Relaxed structures from a DFT study of one Ni atom on free-standing monolayer h-BN with a single B vacancy, at 2% biaxial tension

They can include metastable forms and reference structures, such as a clean host or a free molecule. Learned potentials proposed many of the starting structures, and made any amorphous part.

A slab (B35N36Ni, net moment 1 μB), relaxed in r2SCAN+rVV10:
72
Lattice="15.2964 0 0 -7.6482 13.247 0 0 0 14" pbc="T T F"
B 5.136 0.002 6.539
B 7.647 0.003 6.523
B 10.158 0.003 6.539
N 7.647 1.477 6.532
B 6.379 2.216 6.542
B 8.914 2.216 6.542
N 6.376 3.688 6.548
N 8.917 3.688 6.547
B 7.647 4.425 6.549
N -2.553 5.89 6.542
N -0.001 5.886 6.543
N 2.55 5.889 6.542
N 5.1 5.893 6.549
N 10.193 5.894 6.548
B -1.276 6.62 6.537
B 1.274 6.62 6.538
B 3.823 6.622 6.542
B 11.47 6.622 6.542
N -3.816 8.087 6.54
N -1.272 8.087 6.53
N 1.27 8.087 6.53
N 3.814 8.088 6.54
B -2.542 8.822 6.532
B -0.001 8.824 6.526
B 2.54 8.823 6.532
N -2.531 10.291 6.531
N -0.001 10.294 6.521
N 2.529 10.292 6.531
B -1.265 11.034 6.523
B 1.263 11.034 6.523
N -1.257 12.507 6.522
N 1.255 12.507 6.522
N 2.577 1.475 6.644
N 5.114 1.477 6.552
N 10.179 1.477 6.551
N 12.716 1.476 6.643
B 3.841 2.214 6.581
B 11.451 2.215 6.58
N -1.288 3.698 6.579
N 1.285 3.697 6.579
N 3.833 3.687 6.562
N 11.46 3.687 6.561
B -0.001 4.42 6.568
B 2.561 4.423 6.558
B 5.104 4.423 6.551
B 10.189 4.423 6.55
B 12.733 4.424 6.558
N 7.647 5.896 6.556
B 6.374 6.632 6.558
B 8.92 6.632 6.558
N 6.371 8.102 6.575
N 8.923 8.102 6.574
B -5.087 8.82 6.561
B 5.085 8.82 6.561
B 7.647 8.845 6.603
N -5.065 10.28 6.581
N 5.064 10.282 6.581
B -3.794 11.029 6.559
B 3.792 11.029 6.559
N -3.757 12.502 6.563
N 3.755 12.503 6.563
B 1.307 2.229 6.658
B 13.985 2.23 6.658
N 7.647 10.32 6.674
B -6.329 11.019 6.695
B 6.328 11.02 6.694
B -5.008 13.236 6.682
B 5.006 13.238 6.681
N -0.003 1.609 6.787
N -6.173 12.445 6.866
N 6.171 12.448 6.867
Ni 7.647 13.235 7.479

A slab (B35N36Ni, net moment 1 μB), relaxed in r2SCAN+rVV10:
72
Lattice="15.2964 0 0 -7.6482 13.247 0 0 0 14" pbc="T T F"
B 7.648 0.001 6.541
N 7.64 1.472 6.548
B 8.912 2.211 6.55
N 8.912 3.68 6.547
B 7.639 4.411 6.548
B 10.185 4.418 6.541
B 12.724 4.448 6.539
N -2.557 5.906 6.521
N 0 5.91 6.53
N 2.551 5.899 6.539
N 5.094 5.882 6.547
N 7.642 5.88 6.546
N 10.192 5.885 6.531
B -1.276 6.636 6.522
B 1.277 6.636 6.531
B 3.824 6.624 6.541
B 6.369 6.614 6.549
B 8.918 6.613 6.541
B 11.468 6.622 6.522
N -3.812 8.081 6.521
N -1.268 8.1 6.52
N 1.279 8.103 6.528
N 3.822 8.093 6.541
B -2.54 8.825 6.522
B 0.006 8.836 6.525
B 2.551 8.834 6.536
B 10.214 8.797 6.539
N -2.531 10.293 6.53
N 0.008 10.304 6.529
N 2.549 10.304 6.541
B -1.264 11.037 6.531
B 1.277 11.041 6.536
N -1.265 12.508 6.539
N 1.271 12.512 6.541
B 10.183 0.007 6.557
N 5.092 1.468 6.574
N 10.185 1.478 6.561
N 12.728 1.496 6.644
B 3.811 2.201 6.603
B 6.364 2.206 6.557
B 11.456 2.221 6.58
N -1.302 3.744 6.563
N 1.276 3.721 6.581
N 3.817 3.678 6.574
N 6.365 3.676 6.556
N 11.458 3.692 6.551
B -0.008 4.448 6.559
B 2.552 4.433 6.56
B 5.091 4.41 6.557
N 6.371 8.083 6.56
N 8.926 8.078 6.551
B 5.097 8.817 6.557
B 7.651 8.812 6.58
N -5.058 10.249 6.563
N 5.088 10.285 6.577
N 7.658 10.276 6.643
B -3.801 11.018 6.559
B 3.819 11.037 6.566
N -3.789 12.493 6.581
N 3.802 12.513 6.578
B -2.534 13.242 6.56
B 12.709 0.019 6.659
N 2.534 1.464 6.674
B -1.313 2.293 6.683
B 1.268 2.257 6.696
B -6.32 10.965 6.682
B 6.371 10.998 6.658
B -5.06 13.218 6.695
N 6.253 12.443 6.788
N -0.046 1.679 6.87
N -6.218 12.369 6.869
Ni 0.009 0.006 7.48

A slab (B35N36Ni, net moment 1 μB), relaxed in r2SCAN+rVV10:
72
Lattice="15.2964 0 0 -7.6482 13.247 0 0 0 14" pbc="T T F"
Ni 0.011 0.007 6.52
N -0.043 1.68 7.13
N -6.217 12.37 7.132
N 6.256 12.443 7.212
B 12.712 0.02 7.34
N 2.535 1.465 7.325
B -1.311 2.294 7.316
B 1.27 2.259 7.304
B -6.319 10.966 7.319
B 6.372 10.999 7.342
B -5.059 13.22 7.305
B 10.185 0.008 7.44
N 5.094 1.469 7.425
N 10.187 1.478 7.437
N 12.73 1.496 7.355
B 3.812 2.202 7.396
B 6.366 2.207 7.441
B 8.913 2.211 7.448
B 11.458 2.222 7.418
N -1.301 3.745 7.436
N 1.278 3.722 7.418
N 3.818 3.679 7.424
N 6.367 3.677 7.443
N 11.46 3.693 7.447
B -0.006 4.449 7.44
B 2.553 4.434 7.438
B 5.093 4.411 7.441
N 6.373 8.084 7.44
B 5.098 8.817 7.443
B 7.652 8.812 7.421
N -5.057 10.25 7.438
N 5.089 10.285 7.422
N 7.66 10.277 7.358
B -3.799 11.019 7.441
B 3.821 11.038 7.432
N -3.788 12.494 7.419
N 3.804 12.513 7.42
B -2.533 13.243 7.438
B 7.65 0.002 7.456
N 7.642 1.473 7.45
N 8.914 3.68 7.452
B -2.57 4.449 7.46
B 7.641 4.412 7.451
B 10.187 4.419 7.458
N -2.555 5.907 7.479
N 0.001 5.912 7.468
N 2.552 5.901 7.46
N 5.096 5.883 7.451
N 7.644 5.881 7.453
N 10.194 5.886 7.469
B -1.275 6.637 7.478
B 1.278 6.637 7.467
B 3.826 6.625 7.458
B 6.371 6.615 7.45
B 8.92 6.614 7.46
B 11.47 6.623 7.478
N -3.811 8.082 7.48
N -1.266 8.102 7.48
N 1.28 8.104 7.47
N 3.824 8.094 7.458
N 8.927 8.079 7.45
B -2.539 8.826 7.478
B 0.007 8.837 7.474
B 2.553 8.835 7.462
B 10.215 8.798 7.462
N -2.529 10.294 7.469
N 0.009 10.305 7.469
N 2.551 10.305 7.456
B -1.263 11.038 7.467
B 1.278 11.042 7.461
N -1.263 12.509 7.459
N 1.272 12.513 7.456
